Relaxed crystal structures

Ni2TaGa (Fm-3m), relaxed in r2SCAN+rVV10:
{"group": "Fm-3m", "cell": {"a": 5.904}, "sites": [["Ni", "8c", 0.25, 0.25, 0.25], ["Ta", "4a", 0, 0, 0], ["Ga", "4b", 0.5, 0.5, 0.5]]}

SrCu2Ga (R-3m), relaxed in r2SCAN+rVV10:
{"group": "R-3m", "cell": {"a": 4.223, "c": 15.866}, "sites": [["Sr", "3a", 0, 0, 0], ["Cu", "6c", 0, 0, 0.1887], ["Ga", "3b", 0, 0, 0.5]]}

LaGaBi2 (P6/mmm), relaxed in r2SCAN+rVV10:
{"group": "P6/mmm", "cell": {"a": 13.621, "c": 4.364}, "sites": [["La", "6l", 0.2257, 0.4514, 0], ["Ga", "6j", 0.1813, 0, 0], ["Bi", "1b", 0, 0, 0.5], ["Bi", "2d", "1/3", "2/3", 0.5], ["Bi", "3f", 0.5, 0, 0], ["Bi", "6k", 0.3243, 0, 0.5]]}

Ni2HfGa (Fm-3m), relaxed in r2SCAN+rVV10:
{"group": "Fm-3m", "cell": {"a": 6.003}, "sites": [["Ni", "8c", 0.25, 0.25, 0.25], ["Hf", "4a", 0, 0, 0], ["Ga", "4b", 0.5, 0.5, 0.5]]}

Ni2ZrGa (Fm-3m), relaxed in r2SCAN+rVV10:
{"group": "Fm-3m", "cell": {"a": 6.043}, "sites": [["Ni", "8c", 0.25, 0.25, 0.25], ["Zr", "4a", 0, 0, 0], ["Ga", "4b", 0.5, 0.5, 0.5]]}

Ni2ZrGa (Fm-3m), relaxed in PBEsol:
{"group": "Fm-3m", "cell": {"a": 6.033}, "sites": [["Ni", "8c", 0.25, 0.25, 0.25], ["Zr", "4a", 0, 0, 0], ["Ga", "4b", 0.5, 0.5, 0.5]]}

ScNi2Ga (Fm-3m), relaxed in r2SCAN+rVV10:
{"group": "Fm-3m", "cell": {"a": 5.967}, "sites": [["Sc", "4a", 0, 0, 0], ["Ni", "8c", 0.25, 0.25, 0.25], ["Ga", "4b", 0.5, 0.5, 0.5]]}

BaCu2Ga (R-3m), relaxed in r2SCAN+rVV10:
{"group": "R-3m", "cell": {"a": 4.257, "c": 16.889}, "sites": [["Ba", "3a", 0, 0, 0], ["Cu", "6c", 0, 0, 0.1858], ["Ga", "3b", 0, 0, 0.5]]}

MgAu2Ga (P63/mmc), relaxed in r2SCAN+rVV10:
{"group": "P6_3/mmc", "cell": {"a": 4.369, "c": 8.635}, "sites": [["Mg", "2c", "1/3", "2/3", 0.25], ["Au", "4f", "1/3", "2/3", 0.5895], ["Ga", "2a", 0, 0, 0]]}

SmGaSb2 (C2221), relaxed in r2SCAN+rVV10:
{"group": "C222_1", "cell": {"a": 4.28, "b": 22.235, "c": 4.34}, "sites": [["Sm", "4b", 0, 0.1373, 0.25], ["Ga", "4a", 0.1522, 0, 0], ["Sb", "4b", 0, 0.4094, 0.25], ["Sb", "4b", 0, 0.7505, 0.25]]}
